Relaxed crystal structures

MgSe2O5 (Pbcn), relaxed in r2SCAN:
{"group": "Pbcn", "cell": {"a": 6.825, "b": 10.39, "c": 6.044}, "sites": [["Mg", "4c", 0, 0.0601, 0.25], ["Se", "8d", 0.1329, 0.3456, 0.0304], ["O", "4c", 0, 0.4315, 0.25], ["O", "8d", 0.1576, 0.0679, 0.5477], ["O", "8d", 0.1912, 0.2086, 0.1572]]}

MgTe2O5 (Pbcn), relaxed in r2SCAN:
{"group": "Pbcn", "cell": {"a": 7.291, "b": 10.697, "c": 5.988}, "sites": [["Mg", "4c", 0, 0.0574, 0.25], ["Te", "8d", 0.1347, 0.3455, 0.009], ["O", "4c", 0, 0.4372, 0.25], ["O", "8d", 0.1485, 0.066, 0.5504], ["O", "8d", 0.1897, 0.2051, 0.1832]]}

Y2ZrO5 (P21/c), relaxed in r2SCAN:
{"group": "P2_1/c", "cell": {"a": 7.422, "b": 5.396, "c": 11.155, "beta": 106.08}, "sites": [["Y", "4e", 0.1485, 0.0626, 0.3158], ["Y", "4e", 0.343, -0.0006, 0.6338], ["Zr", "2a", 0, 0, 0], ["Zr", "2b", 0.5, 0, 0], ["O", "4e", 0.0402, 0.2215, 0.6397], ["O", "4e", 0.1244, 0.7215, 0.6525], ["O", "4e", 0.2481, 0.1786, 0.9916], ["O", "4e", 0.375, 0.6715, 0.9317], ["O", "4e", 0.4475, 0.1806, 0.8172]]}

Y2ZrO5 (Cmcm), relaxed in r2SCAN:
{"group": "Cmcm", "cell": {"a": 4.107, "b": 11.196, "c": 10.884}, "sites": [["Y", "8f", 0, 0.1399, 0.066], ["Zr", "4c", 0, 0.8232, 0.25], ["O", "4c", 0, 0.2619, 0.25], ["O", "8f", 0, 0.0486, 0.6188], ["O", "8f", 0, 0.2912, 0.5858]]}
